Relaxed point defects in Hg2Cd2ZnSe5 (I-4m2)

Each is one defect in a periodic cell, named by the atoms that it adds and removes. Nearby atoms may have rearranged, and its site needn't be the most stable one. Unless it was free, the lattice is the bulk crystal's, which may come from another functional.

One interstitial Co atom (Cd10CoHg10Se25Zn5, charge +1, atomic moments summing to 1.9 μB), loosely relaxed in r2SCAN+rVV10:
51
Lattice="8.4785 4.2392 0 4.2392 -8.4785 0 2.1196 2.1196 -15.2136" pbc="T T T"
Se 6.392 -4.231 -13.974
Se 10.604 -4.238 -13.971
Se 10.585 4.263 -13.989
Se 6.392 -0.001 -13.926
Se 10.612 0.018 -13.92
Cd 4.222 0.004 -12.454
Cd 8.499 -4.19 -12.403
Cd 8.501 -0.117 -12.37
Cd 12.76 0.029 -12.415
Cd 8.482 4.357 -12.433
Se 4.418 -2.086 -10.855
Se 4.04 2.124 -10.892
Se 8.52 2.156 -10.926
Se 12.677 -2.063 -10.819
Se 8.573 -2.154 -10.742
Hg 6.069 1.901 -9.389
Hg 10.821 1.93 -9.374
Hg 6.246 -6.503 -9.153
Hg 10.661 -2.271 -9.074
Hg 6.489 -2.181 -9.142
Co 8.344 3.029 -8.774
Se 6.434 -4.329 -7.628
Se 1.845 -0.128 -7.601
Se 6.222 -0.046 -7.601
Se 10.561 -0.032 -7.623
Se 10.796 -4.361 -7.499
Hg 4.259 -4.179 -6.137
Hg 8.374 0.112 -6.096
Hg 4.034 -0.117 -6.049
Hg 8.447 -4.296 -5.932
Hg 8.377 4.442 -5.543
Se 8.55 -2.074 -4.533
Se 4.272 2.024 -4.463
Se 4.255 -2.156 -4.417
Se 8.509 2.094 -4.375
Se 4.303 -6.091 -4.257
Cd 6.444 -2.118 -2.942
Cd 6.488 -6.333 -2.789
Cd 2.164 -2.152 -2.827
Cd 10.566 -2.078 -2.834
Cd 6.361 2.096 -2.846
Se 6.401 -4.18 -1.293
Se 10.597 -4.232 -1.322
Se 2.154 -0.008 -1.298
Se 6.371 -0.034 -1.315
Se 10.596 0.006 -1.239
Zn 4.25 -8.455 -0.06
Zn 4.272 -4.227 -0.025
Zn 8.502 -4.212 -0.004
Zn 4.271 -0.016 -0.018
Zn 8.458 0.004 -0.009

One interstitial Co atom (Cd10CoHg10Se25Zn5, charge -1, atomic moments summing to 1.9 μB), loosely relaxed in r2SCAN+rVV10:
51
Lattice="8.4785 4.2392 0 4.2392 -8.4785 0 2.1196 2.1196 -15.2136" pbc="T T T"
Zn 6.396 2.097 -15.174
Zn 10.565 2.129 -15.2
Se 6.398 -4.208 -13.977
Se 10.612 -4.203 -13.961
Se 10.563 4.293 -14.015
Se 6.385 -0.026 -13.905
Se 10.593 0.026 -13.885
Cd 8.509 -4.178 -12.377
Cd 4.182 -0.003 -12.443
Cd 12.766 0.06 -12.382
Cd 8.491 4.417 -12.4
Cd 8.482 -0.102 -12.301
Se 4.009 2.121 -10.896
Se 8.504 2.199 -10.948
Se 4.421 -2.069 -10.824
Se 12.7 -2.028 -10.789
Se 8.624 -2.158 -10.714
Hg 6.03 1.682 -9.38
Hg 10.798 1.741 -9.365
Hg 6.555 -2.268 -9.061
Hg 6.238 -6.472 -9.037
Hg 10.735 -2.338 -8.933
Co 8.293 2.846 -8.739
Se 10.051 4.139 -7.578
Se 10.681 -4.477 -7.514
Se 6.733 -4.377 -7.512
Se 6.171 -0.179 -7.531
Se 10.785 -0.115 -7.541
Hg 8.431 1.242 -6.72
Hg 3.867 -0.483 -6.391
Hg 4.514 -4.17 -6.155
Hg 12.358 -3.936 -5.508
Hg 8.536 -4.198 -5.358
Se 8.545 -1.732 -4.688
Se 4.268 1.852 -4.536
Se 4.254 -2.15 -4.364
Se 4.274 -6.031 -4.166
Se 8.464 2.229 -4.178
Cd 6.531 -2.04 -3.025
Cd 10.432 -2.031 -2.896
Cd 6.525 -6.371 -2.836
Cd 2.167 -2.138 -2.779
Cd 6.26 2.09 -2.811
Se 6.42 -4.154 -1.368
Se 10.554 -4.174 -1.337
Se 6.355 -0.042 -1.275
Se 2.179 0.019 -1.246
Se 10.583 0 -1.208
Zn 4.235 -8.424 -0.093
Zn 4.296 -4.223 -0.066
Zn 8.476 -4.178 -0.01

One interstitial Co atom (Cd10CoHg10Se25Zn5, atomic moments summing to 1.2 μB), loosely relaxed in r2SCAN+rVV10:
51
Lattice="8.4785 4.2392 0 4.2392 -8.4785 0 2.1196 2.1196 -15.2136" pbc="T T T"
Zn 6.388 2.097 -15.187
Zn 10.566 2.135 -15.201
Se 6.385 -4.212 -13.994
Se 10.567 4.28 -13.982
Se 10.611 -4.226 -13.941
Se 6.394 -0.016 -13.892
Se 10.61 0.017 -13.901
Cd 8.48 -4.175 -12.392
Cd 4.2 -0.017 -12.427
Cd 12.765 0.059 -12.391
Cd 8.489 4.394 -12.38
Cd 8.51 -0.128 -12.32
Se 3.941 2.128 -10.914
Se 8.531 2.162 -10.917
Se 4.441 -2.084 -10.805
Se 12.679 -2.032 -10.78
Se 8.618 -2.171 -10.703
Hg 6.031 1.86 -9.499
Hg 10.825 1.766 -9.36
Hg 6.204 -6.447 -9.034
Hg 10.713 -2.435 -8.977
Hg 6.557 -2.269 -9.049
Co 8.329 2.863 -8.718
Se 6.146 -0.074 -7.666
Se 1.651 -0.129 -7.586
Se 10.687 -0.133 -7.58
Se 10.786 -4.526 -7.471
Se 6.638 -4.36 -7.478
Hg 8.384 1.053 -6.701
Hg 3.925 -0.342 -6.296
Hg 4.387 -4.134 -6.142
Hg 12.5 -3.889 -5.479
Hg 8.465 -4.186 -5.354
Se 8.551 -1.75 -4.669
Se 4.251 1.892 -4.508
Se 4.279 -2.118 -4.377
Se 8.48 2.19 -4.298
Se 4.269 -5.988 -4.144
Cd 6.543 -2.056 -2.99
Cd 10.433 -2.044 -2.862
Cd 6.509 -6.359 -2.788
Cd 2.165 -2.154 -2.827
Cd 6.3 2.078 -2.843
Se 6.427 -4.152 -1.335
Se 10.572 -4.208 -1.348
Se 2.162 -0.013 -1.264
Se 6.358 -0.032 -1.28
Se 10.584 0.016 -1.215
Zn 4.292 -4.21 -0.053
Zn 12.713 -4.205 -0.076
Zn 8.501 -4.208 -0.002

One interstitial Co atom (Cd10CoHg10Se25Zn5, charge +2, atomic moments summing to 2.7 μB), relaxed in r2SCAN+rVV10:
51
Lattice="8.4785 4.2392 0 4.2392 -8.4785 0 2.1196 2.1196 -15.2136" pbc="T T T"
Zn 6.377 -2.122 -15.197
Se 10.59 -4.227 -13.988
Se 10.612 4.243 -13.985
Se 6.363 -4.261 -13.929
Se 6.371 0.016 -13.924
Se 10.601 0.007 -13.903
Cd 8.483 4.255 -12.501
Cd 8.504 -4.2 -12.42
Cd 4.228 -0.052 -12.425
Cd 12.732 -0.065 -12.392
Cd 8.477 0.067 -12.384
Se 4.249 -2.17 -10.857
Se 8.453 -2.073 -10.86
Se 4.225 2.114 -10.914
Se 12.713 -2.228 -10.692
Se 8.442 2.242 -10.704
Hg 6.348 -2.11 -9.282
Hg 6.532 -6.267 -9.183
Hg 10.41 -1.994 -9.17
Hg 6.137 2.04 -9.17
Hg 10.726 1.991 -9.211
Co 8.469 4.241 -9.17
Se 10.734 -4.237 -7.667
Se 1.987 -0.001 -7.675
Se 6.438 -4.18 -7.634
Se 6.301 -0.047 -7.631
Se 10.601 0.011 -7.532
Hg 4.33 -4.271 -6.052
Hg 8.406 0.029 -6.038
Hg 8.365 -4.192 -5.866
Hg 4.326 -0.071 -5.916
Hg 8.488 4.232 -5.754
Se 4.251 2.103 -4.457
Se 4.262 -6.294 -4.379
Se 4.206 -2.181 -4.423
Se 8.516 -2.06 -4.412
Se 8.464 2.054 -4.364
Cd 6.354 -2.118 -2.88
Cd 6.398 -6.346 -2.833
Cd 2.117 -2.139 -2.813
Cd 10.619 -2.097 -2.816
Cd 6.33 2.117 -2.812
Se 6.354 -4.22 -1.295
Se 10.586 -4.227 -1.289
Se 2.131 0.004 -1.305
Se 6.362 -0.023 -1.291
Se 10.615 0.001 -1.248
Zn 4.246 -8.468 -0.045
Zn 8.462 -4.208 -0.022
Zn 4.241 -0.007 -0.026
Zn 8.479 -0.011 -0.016

One interstitial Co atom (Cd10CoHg10Se25Zn5, charge +4, atomic moments summing to 2.7 μB), loosely relaxed in r2SCAN+rVV10:
51
Lattice="8.4785 4.2392 0 4.2392 -8.4785 0 2.1196 2.1196 -15.2136" pbc="T T T"
Zn 6.383 -2.116 -15.189
Se 10.605 -4.208 -13.984
Se 10.596 4.268 -13.994
Se 6.35 -4.255 -13.932
Se 6.368 0.039 -13.945
Se 10.605 0.026 -13.904
Cd 4.226 -0.025 -12.455
Cd 8.49 4.266 -12.481
Cd 8.505 -4.17 -12.446
Cd 12.731 -0.118 -12.377
Cd 8.474 0.135 -12.4
Se 4.22 -2.162 -10.9
Se 8.405 -2.041 -10.895
Se 4.236 2.139 -10.93
Se 8.449 2.255 -10.672
Se 12.688 -2.238 -10.64
Hg 6.31 -2.147 -9.314
Hg 6.571 -6.413 -9.195
Hg 10.322 -2.04 -9.197
Hg 10.771 1.872 -9.22
Hg 6.133 2.079 -9.169
Co 8.467 4.231 -9.127
Se 6.411 -4.245 -7.698
Se 10.767 -4.237 -7.653
Se 1.966 -0.088 -7.691
Se 6.235 -0.061 -7.666
Se 10.547 -0.055 -7.52
Hg 4.315 -4.281 -6.125
Hg 8.302 0.022 -6.077
Hg 8.215 -4.122 -5.844
Hg 4.436 -0.073 -5.76
Hg 8.525 4.247 -5.68
Se 4.29 2.159 -4.452
Se 4.295 -6.262 -4.383
Se 4.241 -2.242 -4.408
Se 8.51 -2.028 -4.391
Se 8.497 2.03 -4.386
Cd 6.439 -6.326 -2.829
Cd 2.138 -2.15 -2.807
Cd 6.367 -2.118 -2.831
Cd 10.64 -2.081 -2.826
Cd 6.373 2.141 -2.809
Se 6.371 -4.224 -1.272
Se 10.604 -4.203 -1.302
Se 2.141 0.014 -1.331
Se 6.371 0.006 -1.293
Se 10.624 0.004 -1.245
Zn 4.262 -8.445 -0.052
Zn 8.488 -4.183 -0.008
Zn 4.247 0.02 -0.029
Zn 8.487 0.004 -0.013
